Relaxed point defects in InGaSb2 (I-42d)

Each is one defect in a periodic cell, named by the atoms that it adds and removes. Nearby atoms may have rearranged, and its site needn't be the most stable one. Unless it was free, the lattice is the bulk crystal's, which may come from another functional.

One interstitial H atom (Ga12HIn12Sb24, charge +1), loosely relaxed in r2SCAN:
49
Lattice="3.1759 -9.5278 -6.3141 3.1759 9.5278 -6.3141 9.5278 -3.1759 6.3141" pbc="T T T"
In 6.393 -3.178 -9.473
Ga 9.625 -0.055 -9.409
In 6.039 3.447 -9.134
Sb 4.799 -4.918 -7.909
Sb 7.975 -1.461 -7.878
Sb 4.732 1.369 -7.828
Ga 6.49 -6.321 -6.42
In 3.245 -3.177 -6.327
In 9.572 -3.186 -6.307
Ga 6.418 -0.012 -6.293
Ga 12.7 -0.007 -6.303
In 3.181 3.167 -6.267
Sb 5.169 -8.131 -4.943
Sb 7.84 -4.777 -4.733
Sb 14.165 -4.783 -4.718
Sb 4.937 -1.584 -4.734
Sb 11.272 -1.584 -4.719
Sb 7.849 1.583 -4.729
Sb 4.941 4.764 -4.732
H 4.353 -6.909 -3.95
In 9.579 -6.365 -3.176
Ga 6.384 -3.178 -3.193
Ga 12.698 -3.201 -3.176
In 3.204 -0.002 -3.163
Ga 6.423 3.192 -3.189
In 9.557 -0.003 -3.133
Sb 11.125 -10.929 -1.585
Sb 7.984 -8.057 -1.569
Sb 11.145 -4.645 -1.571
Sb 7.962 -1.752 -1.582
Sb 1.605 -1.71 -1.569
Sb 4.855 1.715 -1.635
Sb 11.16 1.722 -1.567
Sb 7.98 4.625 -1.576
Sb 4.829 -4.565 -1.517
In 6.395 -6.359 0.023
Ga 9.554 -3.194 -0.016
Ga 3.184 -3.14 0.027
In 6.399 -0.009 -0.01
Ga 9.565 3.17 -0.019
In 12.639 6.338 -0.036
Sb 10.952 -7.881 1.542
Sb 8.102 -4.743 1.588
Sb 4.674 -1.59 1.588
Sb 10.979 -1.613 1.589
Sb 8.122 1.587 1.561
Ga 9.558 0.003 3.135
Ga 9.531 -6.323 3.164
In 6.389 -3.171 3.169

One interstitial H atom (Ga12HIn12Sb24, charge -1), loosely relaxed in r2SCAN:
49
Lattice="3.1759 -9.5278 -6.3141 3.1759 9.5278 -6.3141 9.5278 -3.1759 6.3141" pbc="T T T"
Ga 8.885 -0.578 -10.058
In 6.365 -3.132 -9.421
Sb 4.758 -4.886 -7.877
Sb 4.782 1.472 -7.852
Sb 7.924 -1.462 -7.76
In 3.187 -9.463 -6.31
Ga 6.407 -6.276 -6.321
In 3.205 -3.142 -6.279
In 3.222 3.226 -6.27
In 9.601 -3.142 -6.225
Ga 6.368 0.059 -6.247
Sb 4.891 -7.828 -4.78
Sb 7.864 -4.748 -4.68
Sb 14.17 -4.699 -4.695
Sb 4.932 -1.556 -4.689
Sb 11.33 -1.511 -4.704
Sb 7.851 1.651 -4.709
Sb 4.95 4.818 -4.693
H 4.748 8.059 -4.637
In 3.181 -6.319 -3.139
Ga 6.388 -3.164 -3.138
Ga 12.702 -3.148 -3.122
In 3.187 0.018 -3.122
In 9.562 0.037 -3.132
Ga 6.393 3.217 -3.138
In 9.478 -6.416 -3.02
Sb 7.806 -8.268 -1.717
Sb 11.103 -10.932 -1.574
Sb 4.829 -4.656 -1.572
Sb 7.973 -1.697 -1.552
Sb 4.797 1.766 -1.566
Sb 11.117 -4.614 -1.548
Sb 1.626 -1.708 -1.522
Sb 11.149 1.774 -1.538
Sb 7.968 4.664 -1.538
Ga 9.515 -9.404 -0.052
In 6.49 -6.416 -0.068
Ga 3.269 -3.194 -0.014
Ga 9.554 -3.155 0.029
In 6.409 0.063 0.02
Ga 9.562 3.226 0.041
Sb 4.715 -1.612 1.54
Sb 10.986 -7.899 1.607
Sb 8.102 -4.756 1.592
Sb 11.004 -1.555 1.604
Sb 8.107 1.653 1.629
Ga 9.572 -6.302 3.186
In 6.39 -3.164 3.177
Ga 9.531 0.012 3.168

One interstitial H atom (Ga12HIn12Sb24, atomic moments summing to 0.5 μB), relaxed in r2SCAN:
49
Lattice="3.1759 -9.5278 -6.3141 3.1759 9.5278 -6.3141 9.5278 -3.1759 6.3141" pbc="T T T"
In 6.386 -3.174 -9.461
Ga 9.628 -0.044 -9.403
In 6.204 3.336 -9.292
Sb 4.78 -4.901 -7.884
Sb 7.96 -1.442 -7.868
Sb 4.74 1.436 -7.83
Ga 6.479 -6.303 -6.4
In 3.21 -3.168 -6.294
In 9.552 -3.173 -6.292
Ga 6.381 0.01 -6.3
Ga 12.717 0.007 -6.29
In 3.183 3.195 -6.269
Sb 5.345 -8.32 -5.119
Sb 7.825 -4.758 -4.702
Sb 14.171 -4.762 -4.708
Sb 4.931 -1.57 -4.721
Sb 11.277 -1.581 -4.714
Sb 7.861 1.594 -4.749
Sb 4.947 4.784 -4.727
H 4.17 -7.132 -4.102
In 9.57 -6.353 -3.154
Ga 6.369 -3.16 -3.15
Ga 6.431 3.188 -3.198
Ga 12.717 -3.174 -3.145
In 3.2 0.013 -3.142
In 9.559 0.011 -3.136
Sb 11.12 -10.955 -1.555
Sb 7.983 -8.054 -1.55
Sb 11.14 -4.621 -1.558
Sb 1.604 -1.748 -1.606
Sb 7.964 -1.721 -1.566
Sb 4.855 1.747 -1.632
Sb 11.149 1.745 -1.565
Sb 7.967 4.629 -1.558
Sb 4.79 -4.56 -1.522
In 12.685 6.303 -0.056
In 6.392 -6.317 0.005
Ga 9.551 -3.166 0.004
Ga 3.195 -3.119 0.026
In 6.377 0.01 0.009
Ga 9.558 3.182 0.003
Sb 10.957 -7.897 1.584
Sb 8.105 -4.738 1.597
Sb 4.685 -1.593 1.615
Sb 10.983 -1.582 1.607
Sb 8.115 1.592 1.585
Ga 9.535 -6.338 3.137
In 6.388 -3.184 3.175
Ga 9.536 -0.004 3.17
